Relaxed crystal structures

Zr2CoP (Pmmn), relaxed in r2SCAN:
{"group": "Pmmn", "origin": 2, "cell": {"a": 3.635, "b": 3.67, "c": 9.914}, "sites": [["Zr", "2a", 0.25, 0.25, 0.1057], ["Zr", "2b", 0.25, 0.75, 0.3975], ["Co", "2a", 0.25, 0.25, 0.8284], ["P", "2b", 0.25, 0.75, 0.6805]]}

ReCoP2 (P63/mmc), relaxed in r2SCAN:
{"group": "P6_3/mmc", "cell": {"a": 3.314, "c": 10.821}, "sites": [["Re", "2b", 0, 0, 0.25], ["Co", "2a", 0, 0, 0], ["P", "4f", "1/3", "2/3", 0.1111]]}

ZrCoP2 (P4/nmm), relaxed in r2SCAN:
{"group": "P4/nmm", "origin": 2, "cell": {"a": 3.628, "c": 8.791}, "sites": [["Zr", "2c", 0.25, 0.25, 0.2325], ["Co", "2b", 0.75, 0.25, 0.5], ["P", "2a", 0.75, 0.25, 0], ["P", "2c", 0.25, 0.25, 0.643]]}

NbCoP2 (P63/mmc), relaxed in r2SCAN:
{"group": "P6_3/mmc", "cell": {"a": 3.363, "c": 11.273}, "sites": [["Nb", "2b", 0, 0, 0.25], ["Co", "2a", 0, 0, 0], ["P", "4f", "1/3", "2/3", 0.1024]]}

CoRuP2 (Pmn21), relaxed in r2SCAN:
{"group": "Pmn2_1", "cell": {"a": 3.05, "b": 5.748, "c": 5.689}, "sites": [["Ru", "2a", 0, 0.4484, 0.003], ["Co", "2a", 0.5, 0.0446, 1.1271], ["P", "2a", 0, 0.791, 0.2667], ["P", "2a", 0.5, 0.7485, 0.8632]]}

ThCoP (I41md), relaxed in r2SCAN:
{"group": "I4_1md", "cell": {"a": 3.99, "c": 13.584}, "sites": [["Th", "4a", 0, 0, 0], ["Co", "4a", 0, 0, 0.5918], ["P", "4a", 0, 0, 0.4211]]}

WCo2P3 (P-6m2), relaxed in r2SCAN:
{"group": "P-6m2", "cell": {"a": 3.309, "c": 7.992}, "sites": [["W", "1a", 0, 0, 0], ["Co", "2g", 0, 0, 0.3471], ["P", "2h", "1/3", "2/3", 0.1961], ["P", "1f", "2/3", "1/3", 0.5]]}

MoCo2P3 (P-6m2), relaxed in r2SCAN:
{"group": "P-6m2", "cell": {"a": 3.311, "c": 7.976}, "sites": [["Mo", "1a", 0, 0, 0], ["Co", "2g", 0, 0, 0.347], ["P", "2h", "1/3", "2/3", 0.1963], ["P", "1f", "2/3", "1/3", 0.5]]}

NbCo2P3 (P-6m2), relaxed in r2SCAN:
{"group": "P-6m2", "cell": {"a": 3.349, "c": 8.096}, "sites": [["Nb", "1a", 0, 0, 0], ["Co", "2g", 0, 0, 0.3508], ["P", "2h", "1/3", "2/3", 0.2045], ["P", "1f", "2/3", "1/3", 0.5]]}

TaCo2P3 (P-6m2), relaxed in r2SCAN:
{"group": "P-6m2", "cell": {"a": 3.345, "c": 8.082}, "sites": [["Ta", "1a", 0, 0, 0], ["Co", "2g", 0, 0, 0.3504], ["P", "2h", "1/3", "2/3", 0.2041], ["P", "1f", "2/3", "1/3", 0.5]]}

NbCoP2 (P-6m2), relaxed in r2SCAN:
{"group": "P-6m2", "cell": {"a": 3.349, "c": 11.408}, "sites": [["Nb", "2g", 0, 0, 0.1474], ["Co", "2g", 0, 0, 0.3942], ["P", "1c", "1/3", "2/3", 0], ["P", "2h", "1/3", "2/3", 0.2896], ["P", "1f", "2/3", "1/3", 0.5]]}

NbCoP2 (P-6m2), relaxed in PBEsol:
{"group": "P-6m2", "cell": {"a": 3.317, "c": 11.361}, "sites": [["Nb", "2g", 0, 0, 0.1473], ["Co", "2g", 0, 0, 0.3942], ["P", "1c", "1/3", "2/3", 0], ["P", "2h", "1/3", "2/3", 0.2896], ["P", "1f", "2/3", "1/3", 0.5]]}

W2CoP3 (R-3m), relaxed in r2SCAN:
{"group": "R-3m", "cell": {"a": 3.273, "c": 26.587}, "sites": [["Co", "3a", 0, 0, 0], ["W", "6c", 0, 0, 0.1037], ["P", "3b", 0, 0, 0.5], ["P", "6c", 0, 0, 0.3799]]}

Hf2CoP (Pmmn), relaxed in r2SCAN:
{"group": "Pmmn", "origin": 2, "cell": {"a": 3.541, "b": 3.647, "c": 9.826}, "sites": [["Hf", "2a", 0.25, 0.25, 0.1041], ["Hf", "2b", 0.25, 0.75, 0.399], ["Co", "2a", 0.25, 0.25, 0.8278], ["P", "2b", 0.25, 0.75, 0.6803]]}
